Relaxed structures: Y8Ge5Te

In Y8Ge5Te, one Ge atom in 10 (site 1 of 2) was replaced by Sb, Pb or Bi. All runs used one cell of 28 atoms, in which the atoms and the lattice relaxed.

Sb substituting for Ge (site 1 of 2) in Y8Ge5Te (I-4), 1 in 10, relaxed in r2SCAN:
{"group": "P-4", "cell": {"a": 8.98, "c": 8.835}, "sites": [["Ge", "1d", 0.5, 0.5, 0.5], ["Ge", "4h", 0.1349, 0.7509, 0.6251], ["Ge", "4h", 0.2481, 0.3685, 0.8774], ["Sb", "1a", 0, 0, 0], ["Te", "2g", 0, 0.5, 0.252], ["Y", "4h", 0.0712, 0.8278, 0.3175], ["Y", "4h", 0.072, 0.6777, 0.9332], ["Y", "4h", 0.1892, 0.4354, 0.5655], ["Y", "4h", 0.3288, 0.433, 0.1875]]}

Pb substituting for Ge (site 1 of 2) in Y8Ge5Te (I-4), 1 in 10, relaxed in r2SCAN:
{"group": "P-4", "cell": {"a": 8.993, "c": 8.859}, "sites": [["Ge", "1d", 0.5, 0.5, 0.5], ["Ge", "4h", 0.1346, 0.7501, 0.6248], ["Ge", "4h", 0.2489, 0.3697, 0.8769], ["Pb", "1a", 0, 0, 0], ["Te", "2g", 0, 0.5, 0.2514], ["Y", "4h", 0.0711, 0.8279, 0.3189], ["Y", "4h", 0.0715, 0.6767, 0.9326], ["Y", "4h", 0.1899, 0.4353, 0.5656], ["Y", "4h", 0.3284, 0.4337, 0.1873]]}

Bi substituting for Ge (site 1 of 2) in Y8Ge5Te (I-4), 1 in 10, relaxed in r2SCAN:
{"group": "P-4", "cell": {"a": 8.997, "c": 8.849}, "sites": [["Bi", "1a", 0, 0, 0], ["Ge", "1d", 0.5, 0.5, 0.5], ["Ge", "4h", 0.1362, 0.7513, 0.6264], ["Ge", "4h", 0.2478, 0.3686, 0.8775], ["Te", "2g", 0, 0.5, 0.253], ["Y", "4h", 0.072, 0.8272, 0.3205], ["Y", "4h", 0.0736, 0.6742, 0.9329], ["Y", "4h", 0.1895, 0.4364, 0.566], ["Y", "4h", 0.3283, 0.434, 0.1877]]}
